Relaxed structures: Fm-3m MgO(100) on Pnma LaYO3(001)

6 cells of MgO(100) on 1 of LaYO3(001), with [011] along [100]; the film is strained by +2.6% and −4.4% in the plane and +0.5% along its normal. The learned potential PET-MAD placed the film on the substrate, for up to three pairs of terminations. DFT then relaxed up to 6 Å on each side of the interface, with the rest of the substrate held and the rest of the film rigid, and the same atoms of each slab alone.

The interface (14 La, 54 Mg, 96 O and 14 Y atoms), relaxed in r2SCAN+rVV10:
178
Lattice="6.0746 0 0 0 8.4871 0 0 0 51.84" pbc="T T F"
O 2.26 0.183 6.799
O 2.263 4.059 6.802
O 0.551 6.366 7.211
La 2.94 6.367 7.326
La 3.257 2.121 7.505
Y 0.226 4.265 7.661
Y 0.224 8.466 7.661
O 5.654 2.121 7.803
O 4.309 4.893 8.699
O 4.305 7.842 8.692
O 1.014 4.527 9.618
O 1.011 8.207 9.618
O 2.721 2.122 9.745
La 5.748 6.364 10.38
Y 3.072 4.263 10.476
Y 3.071 8.466 10.476
La 0.363 2.122 10.655
O 3.391 6.366 11.26
O 4.896 0.587 11.634
O 4.896 3.657 11.634
O 1.859 0.587 12.315
O 1.859 3.657 12.315
O 0.364 6.365 12.678
La 3.339 2.122 13.348
Y 0 0 13.442
Y 0 4.244 13.442
La 2.735 6.365 13.535
O 5.711 2.122 14.205
O 4.215 4.83 14.568
O 4.215 7.901 14.568
O 1.178 4.83 15.249
O 1.178 7.901 15.249
O 2.674 2.122 15.612
La 5.772 6.365 16.282
Y 3.037 0 16.375
Y 3.037 4.244 16.375
La 0.302 2.122 16.468
O 3.401 6.365 17.139
O 4.896 0.587 17.502
O 4.896 3.657 17.502
O 1.859 0.587 18.183
O 1.859 3.657 18.183
O 0.364 6.365 18.546
La 3.339 2.122 19.216
Y 0 0 19.309
Y 0 4.244 19.309
La 2.735 6.365 19.402
O 5.711 2.122 20.073
O 4.215 4.83 20.435
O 4.215 7.901 20.435
O 1.197 4.847 21.104
O 1.181 7.865 21.111
O 2.679 2.126 21.483
La 5.789 6.323 22.177
Y 3.029 0.021 22.253
La 0.307 2.138 22.324
Y 3.044 4.219 22.25
O 3.402 6.374 22.965
O 5.034 3.869 23.23
O 4.892 0.618 23.356
O 1.662 0.531 23.97
O 1.724 3.707 23.995
O 0.274 6.364 24.753
Y 5.797 0.065 25.192
Y 5.823 4.186 25.179
La 2.7 6.331 25.189
La 2.66 2.085 25.405
O 0.416 2.116 25.943
O 3.812 4.444 25.932
O 3.785 8.207 25.943
Mg 3.868 4.861 27.986
O 2.305 6.326 27.977
Mg 3.863 7.792 27.987
Mg 0.744 2.089 28.082
O 5.412 6.326 28.136
O 2.311 0.716 28.157
O 5.386 0.653 28.216
O 2.314 3.458 28.159
O 5.384 3.517 28.238
Mg 0.825 4.91 28.311
Mg 0.824 7.743 28.303
Mg 3.892 2.086 28.36
Mg 2.328 0.676 30.302
Mg 5.38 0.659 30.318
O 0.811 2.084 30.327
O 3.856 2.083 30.344
Mg 2.329 3.494 30.304
Mg 5.379 3.51 30.322
O 0.836 4.932 30.318
O 3.841 4.912 30.287
Mg 2.377 6.328 30.312
Mg 5.332 6.328 30.27
O 0.834 7.725 30.313
O 3.841 7.745 30.281
O 2.337 0.667 32.419
O 5.374 0.664 32.419
Mg 0.819 2.084 32.417
Mg 3.854 2.084 32.427
O 2.337 3.501 32.42
O 5.374 3.504 32.42
Mg 0.82 4.919 32.419
Mg 3.855 4.913 32.417
O 2.342 6.329 32.42
O 5.371 6.328 32.407
Mg 0.82 7.737 32.419
Mg 3.855 7.743 32.416
Mg 2.338 0.67 34.526
Mg 5.375 0.67 34.526
O 0.819 2.084 34.526
O 3.856 2.084 34.526
Mg 2.338 3.499 34.526
Mg 5.375 3.499 34.526
O 0.819 4.913 34.526
O 3.856 4.913 34.526
Mg 2.338 6.328 34.526
Mg 5.375 6.328 34.526
O 0.819 7.742 34.526
O 3.856 7.742 34.526
O 2.338 0.67 36.63
O 5.375 0.67 36.63
Mg 0.819 2.084 36.63
Mg 3.856 2.084 36.63
O 2.338 3.499 36.63
O 5.375 3.499 36.63
Mg 0.819 4.913 36.63
Mg 3.856 4.913 36.63
O 2.338 6.328 36.63
O 5.375 6.328 36.63
Mg 0.819 7.742 36.63
Mg 3.856 7.742 36.63
Mg 2.338 0.67 38.734
Mg 5.375 0.67 38.734
O 0.819 2.084 38.734
O 3.856 2.084 38.734
Mg 2.338 3.499 38.734
Mg 5.375 3.499 38.734
O 0.819 4.913 38.734
O 3.856 4.913 38.734
Mg 2.338 6.328 38.734
Mg 5.375 6.328 38.734
O 0.819 7.742 38.734
O 3.856 7.742 38.734
O 2.336 0.67 40.822
O 5.374 0.67 40.822
Mg 0.817 2.084 40.84
Mg 3.854 2.084 40.84
O 2.336 3.499 40.822
O 5.374 3.499 40.822
Mg 0.817 4.913 40.84
Mg 3.854 4.913 40.84
O 2.336 6.328 40.822
O 5.374 6.328 40.822
Mg 0.817 7.742 40.84
Mg 3.854 7.742 40.84
Mg 2.335 0.67 42.939
Mg 5.372 0.67 42.939
O 0.817 2.084 42.922
O 3.854 2.084 42.922
Mg 2.335 3.499 42.939
Mg 5.372 3.499 42.939
O 0.817 4.913 42.922
O 3.854 4.913 42.922
Mg 2.335 6.328 42.939
Mg 5.372 6.328 42.939
O 0.817 7.742 42.922
O 3.854 7.742 42.922
O 2.336 0.67 45.048
O 5.373 0.67 45.048
Mg 0.816 2.085 45.034
Mg 3.854 2.085 45.034
O 2.336 3.499 45.048
O 5.373 3.499 45.048
Mg 0.816 4.914 45.034
Mg 3.854 4.914 45.034
O 2.336 6.328 45.048
O 5.373 6.328 45.048
Mg 0.816 7.743 45.034
Mg 3.854 7.743 45.034

The strained slab of Fm-3m MgO(100) alone (54 Mg and 54 O atoms), relaxed in r2SCAN+rVV10:
108
Lattice="6.0746 0 0 0 8.4871 0 0 0 30.24" pbc="T T F"
O 2.348 0.669 6.667
O 5.385 0.669 6.667
Mg 0.829 2.083 6.707
Mg 3.866 2.083 6.707
O 2.348 3.498 6.667
O 5.385 3.498 6.667
Mg 0.829 4.912 6.707
Mg 3.866 4.912 6.707
O 2.348 6.327 6.667
O 5.385 6.327 6.667
Mg 0.829 7.741 6.707
Mg 3.866 7.741 6.707
Mg 2.348 0.669 8.795
Mg 5.385 0.669 8.795
O 0.829 2.083 8.802
O 3.866 2.083 8.802
Mg 2.348 3.498 8.795
Mg 5.385 3.498 8.795
O 0.829 4.912 8.802
O 3.866 4.912 8.802
Mg 2.348 6.327 8.795
Mg 5.385 6.327 8.795
O 0.829 7.741 8.802
O 3.866 7.741 8.802
O 2.348 0.669 10.907
O 5.385 0.669 10.907
Mg 0.829 2.083 10.908
Mg 3.866 2.083 10.908
O 2.348 3.498 10.907
O 5.385 3.498 10.907
Mg 0.829 4.912 10.908
Mg 3.866 4.912 10.908
O 2.348 6.327 10.907
O 5.385 6.327 10.907
Mg 0.829 7.741 10.908
Mg 3.866 7.741 10.908
Mg 2.348 0.669 13.016
Mg 5.385 0.669 13.016
O 0.829 2.083 13.016
O 3.866 2.083 13.016
Mg 2.348 3.498 13.016
Mg 5.385 3.498 13.016
O 0.829 4.912 13.016
O 3.866 4.912 13.016
Mg 2.348 6.327 13.016
Mg 5.385 6.327 13.016
O 0.829 7.741 13.016
O 3.866 7.741 13.016
O 2.348 0.669 15.12
O 5.385 0.669 15.12
Mg 0.829 2.083 15.12
Mg 3.866 2.083 15.12
O 2.348 3.498 15.12
O 5.385 3.498 15.12
Mg 0.829 4.912 15.12
Mg 3.866 4.912 15.12
O 2.348 6.327 15.12
O 5.385 6.327 15.12
Mg 0.829 7.741 15.12
Mg 3.866 7.741 15.12
Mg 2.348 0.669 17.224
Mg 5.385 0.669 17.224
O 0.829 2.083 17.224
O 3.866 2.083 17.224
Mg 2.348 3.498 17.224
Mg 5.385 3.498 17.224
O 0.829 4.912 17.224
O 3.866 4.912 17.224
Mg 2.348 6.327 17.224
Mg 5.385 6.327 17.224
O 0.829 7.741 17.224
O 3.866 7.741 17.224
O 2.346 0.668 19.312
O 5.384 0.668 19.312
Mg 0.827 2.083 19.33
Mg 3.864 2.083 19.33
O 2.346 3.498 19.312
O 5.384 3.498 19.312
Mg 0.827 4.912 19.33
Mg 3.864 4.912 19.33
O 2.346 6.327 19.312
O 5.384 6.327 19.312
Mg 0.827 7.741 19.33
Mg 3.864 7.741 19.33
Mg 2.345 0.669 21.429
Mg 5.382 0.669 21.429
O 0.827 2.083 21.412
O 3.864 2.083 21.412
Mg 2.345 3.498 21.429
Mg 5.382 3.498 21.429
O 0.827 4.912 21.412
O 3.864 4.912 21.412
Mg 2.345 6.327 21.429
Mg 5.382 6.327 21.429
O 0.827 7.741 21.412
O 3.864 7.741 21.412
O 2.346 0.669 23.538
O 5.383 0.669 23.538
Mg 0.826 2.083 23.524
Mg 3.864 2.083 23.524
O 2.346 3.498 23.538
O 5.383 3.498 23.538
Mg 0.826 4.912 23.524
Mg 3.864 4.912 23.524
O 2.346 6.327 23.538
O 5.383 6.327 23.538
Mg 0.826 7.742 23.524
Mg 3.864 7.742 23.524
